Relaxed structures from a DFT study of the reaction Sn (adatom) + Si (top layer) → Sn (top layer) + Si (adatom) (an adatom's exchange into the top layer) on clean Si(001)-2×1, strained by −1.5% in its plane

They can include metastable forms and reference structures, such as a clean host or a free molecule. Learned potentials proposed many of the starting structures, and made any amorphous part.

A slab (H32Si112Sn), relaxed in r2SCAN+rVV10 with the first 64 atoms held:
145
Lattice="15.1441 0 0 0 15.1441 0 0 0 22.5" pbc="T T F"
H 1.893 0.771 6
H 5.679 0.771 6
H 9.465 0.771 6
H 13.251 0.771 6
H 1.893 3.015 6
H 5.679 3.015 6
H 9.465 3.015 6
H 13.251 3.015 6
H 1.893 4.557 6
H 5.679 4.557 6
H 9.465 4.557 6
H 13.251 4.557 6
H 1.893 6.801 6
H 5.679 6.801 6
H 9.465 6.801 6
H 13.251 6.801 6
H 1.893 8.343 6
H 5.679 8.343 6
H 9.465 8.343 6
H 13.251 8.343 6
H 1.893 10.587 6
H 5.679 10.587 6
H 9.465 10.587 6
H 13.251 10.587 6
H 1.893 12.129 6
H 5.679 12.129 6
H 9.465 12.129 6
H 13.251 12.129 6
H 1.893 14.373 6
H 5.679 14.373 6
H 9.465 14.373 6
H 13.251 14.373 6
Si 1.893 1.893 6.98
Si 5.679 1.893 6.98
Si 9.465 1.893 6.98
Si 13.251 1.893 6.98
Si 1.893 5.679 6.98
Si 5.679 5.679 6.98
Si 9.465 5.679 6.98
Si 13.251 5.679 6.98
Si 1.893 9.465 6.98
Si 5.679 9.465 6.98
Si 9.465 9.465 6.98
Si 13.251 9.465 6.98
Si 1.893 13.251 6.98
Si 5.679 13.251 6.98
Si 9.465 13.251 6.98
Si 13.251 13.251 6.98
Si 0 1.893 8.354
Si 3.786 1.893 8.354
Si 7.572 1.893 8.354
Si 11.358 1.893 8.354
Si 0 5.679 8.354
Si 3.786 5.679 8.354
Si 7.572 5.679 8.354
Si 11.358 5.679 8.354
Si 0 9.465 8.354
Si 3.786 9.465 8.354
Si 7.572 9.465 8.354
Si 11.358 9.465 8.354
Si 0 13.251 8.354
Si 3.786 13.251 8.354
Si 7.572 13.251 8.354
Si 11.358 13.251 8.354
Si 3.843 0.002 9.734
Si 7.545 0.004 9.735
Si 11.423 0 9.726
Si 15.139 0.002 9.738
Si 3.798 3.786 9.726
Si 7.515 3.779 9.714
Si 11.372 3.782 9.721
Si 15.076 3.784 9.726
Si 3.841 7.573 9.721
Si 7.565 7.579 9.712
Si 11.417 7.574 9.721
Si 15.117 7.576 9.721
Si 3.803 11.354 9.73
Si 7.511 11.359 9.724
Si 11.379 11.358 9.724
Si 15.093 11.353 9.736
Si 1.928 0.012 11.038
Si 9.492 0.001 11.001
Si 1.859 3.751 11.008
Si 9.436 3.778 10.997
Si 1.908 7.563 10.998
Si 9.491 7.571 11.001
Si 1.877 11.34 11.031
Si 9.441 11.359 11
Si 5.696 0.021 11.212
Si 13.281 0.002 11.195
Si 5.662 3.763 11.169
Si 13.212 3.773 11.188
Si 5.717 7.596 11.157
Si 13.271 7.573 11.189
Si 5.653 11.372 11.192
Si 13.224 11.363 11.194
Si 1.807 5.665 12.314
Si 9.452 5.672 12.335
Si 9.471 9.466 12.345
Si 9.47 13.251 12.344
Si 1.923 1.898 12.407
Si 9.464 1.892 12.354
Si 1.911 9.426 12.382
Si 1.903 13.241 12.362
Si 5.71 5.687 12.518
Si 13.258 1.889 12.62
Si 13.212 5.674 12.59
Si 5.705 9.473 12.599
Si 13.241 9.467 12.608
Si 5.68 13.262 12.618
Si 13.259 13.253 12.618
Si 5.646 1.913 12.653
Si 3.686 5.682 13.681
Si 11.263 1.783 13.895
Si 0.098 2.017 13.906
Si 7.658 2.019 13.89
Si 0.036 5.507 13.875
Si 7.645 5.576 13.868
Si 11.237 5.784 13.88
Si 3.74 9.394 13.907
Si 11.257 9.351 13.896
Si 0.081 9.584 13.899
Si 7.679 9.594 13.889
Si 0.108 13.152 13.894
Si 7.675 13.152 13.884
Si 3.701 13.392 13.911
Si 11.265 13.365 13.889
Si 3.667 1.911 13.976
Si 0.994 0.019 14.64
Si 8.561 0.018 14.629
Si 10.351 3.781 14.634
Si 0.856 7.527 14.585
Si 8.541 7.575 14.621
Si 10.372 11.362 14.633
Si 2.812 11.391 14.655
Si 2.954 3.873 15.107
Si 3.13 7.489 15.17
Si 3.202 0.04 15.377
Si 10.775 0.001 15.388
Si 0.556 3.795 15.417
Si 8.122 3.806 15.381
Si 10.757 7.562 15.383
Si 0.592 11.364 15.384
Si 8.156 11.373 15.39
Sn 4.615 5.534 16.315

A slab (H32Si112Sn), relaxed in r2SCAN+rVV10 with the first 64 atoms held:
145
Lattice="15.1441 0 0 0 15.1441 0 0 0 22.5" pbc="T T F"
H 1.893 0.771 6
H 5.679 0.771 6
H 9.465 0.771 6
H 13.251 0.771 6
H 1.893 3.015 6
H 5.679 3.015 6
H 9.465 3.015 6
H 13.251 3.015 6
H 1.893 4.557 6
H 5.679 4.557 6
H 9.465 4.557 6
H 13.251 4.557 6
H 1.893 6.801 6
H 5.679 6.801 6
H 9.465 6.801 6
H 13.251 6.801 6
H 1.893 8.343 6
H 5.679 8.343 6
H 9.465 8.343 6
H 13.251 8.343 6
H 1.893 10.587 6
H 5.679 10.587 6
H 9.465 10.587 6
H 13.251 10.587 6
H 1.893 12.129 6
H 5.679 12.129 6
H 9.465 12.129 6
H 13.251 12.129 6
H 1.893 14.373 6
H 5.679 14.373 6
H 9.465 14.373 6
H 13.251 14.373 6
Si 1.893 1.893 6.98
Si 5.679 1.893 6.98
Si 9.465 1.893 6.98
Si 13.251 1.893 6.98
Si 1.893 5.679 6.98
Si 5.679 5.679 6.98
Si 9.465 5.679 6.98
Si 13.251 5.679 6.98
Si 1.893 9.465 6.98
Si 5.679 9.465 6.98
Si 9.465 9.465 6.98
Si 13.251 9.465 6.98
Si 1.893 13.251 6.98
Si 5.679 13.251 6.98
Si 9.465 13.251 6.98
Si 13.251 13.251 6.98
Si 0 1.893 8.354
Si 3.786 1.893 8.354
Si 7.572 1.893 8.354
Si 11.358 1.893 8.354
Si 0 5.679 8.354
Si 3.786 5.679 8.354
Si 7.572 5.679 8.354
Si 11.358 5.679 8.354
Si 0 9.465 8.354
Si 3.786 9.465 8.354
Si 7.572 9.465 8.354
Si 11.358 9.465 8.354
Si 0 13.251 8.354
Si 3.786 13.251 8.354
Si 7.572 13.251 8.354
Si 11.358 13.251 8.354
Si 3.856 0 9.725
Si 15.13 0.001 9.722
Si 3.811 3.794 9.746
Si 7.518 3.786 9.731
Si 11.36 3.786 9.735
Si 15.093 3.787 9.731
Si 3.833 7.562 9.71
Si 7.559 7.573 9.727
Si 11.419 7.571 9.723
Si 15.131 7.568 9.716
Si 3.775 11.367 9.711
Si 7.522 11.362 9.715
Si 11.376 11.363 9.721
Si 15.094 11.359 9.726
Si 7.558 15.138 9.732
Si 11.408 15.136 9.739
Si 1.925 0.002 10.996
Si 1.87 3.811 11.034
Si 9.428 3.798 11.04
Si 9.498 7.546 11.015
Si 1.915 7.568 11
Si 1.863 11.338 11.034
Si 9.445 11.336 11.009
Si 9.481 15.116 11.042
Si 5.636 11.406 11.125
Si 5.715 0.014 11.199
Si 13.283 0.004 11.187
Si 5.674 3.809 11.212
Si 13.222 3.775 11.178
Si 5.686 7.545 11.155
Si 13.288 7.555 11.17
Si 13.228 11.364 11.173
Si 1.898 1.893 12.349
Si 9.541 9.447 12.349
Si 9.455 1.881 12.364
Si 1.901 5.715 12.392
Si 9.436 5.689 12.408
Si 1.921 9.429 12.377
Si 5.615 9.496 12.448
Si 9.436 13.195 12.399
Si 1.895 13.256 12.351
Si 5.682 1.906 12.621
Si 13.248 1.89 12.612
Si 13.24 5.661 12.587
Si 13.293 9.461 12.554
Si 5.655 13.256 12.608
Si 13.272 13.255 12.597
Si 5.722 5.7 12.651
Si 7.597 9.485 13.643
Si 3.693 1.776 13.896
Si 11.256 1.792 13.889
Si 0.096 1.99 13.885
Si 7.661 2.033 13.915
Si 0.059 5.57 13.888
Si 3.727 5.775 13.901
Si 11.276 5.795 13.886
Si 11.355 9.286 13.865
Si 3.752 9.413 13.874
Si 0.093 9.545 13.871
Si 0.102 13.134 13.896
Si 7.61 13.147 13.942
Si 3.687 13.411 13.903
Si 11.293 13.365 13.888
Si 7.7 5.736 13.991
Si 2.802 3.784 14.59
Si 10.376 3.805 14.638
Si 10.557 11.306 14.588
Si 2.816 11.394 14.574
Si 0.992 15.137 14.642
Si 8.541 0.019 14.664
Si 0.879 7.552 14.721
Si 8.495 7.716 15.088
Si 8.276 11.218 15.163
Si 3.208 0.022 15.416
Si 10.767 0 15.369
Si 0.594 3.782 15.36
Si 8.17 3.839 15.37
Si 10.874 7.568 15.407
Si 0.609 11.333 15.358
Sn 3.344 7.611 15.8
Si 7.051 9.341 15.977
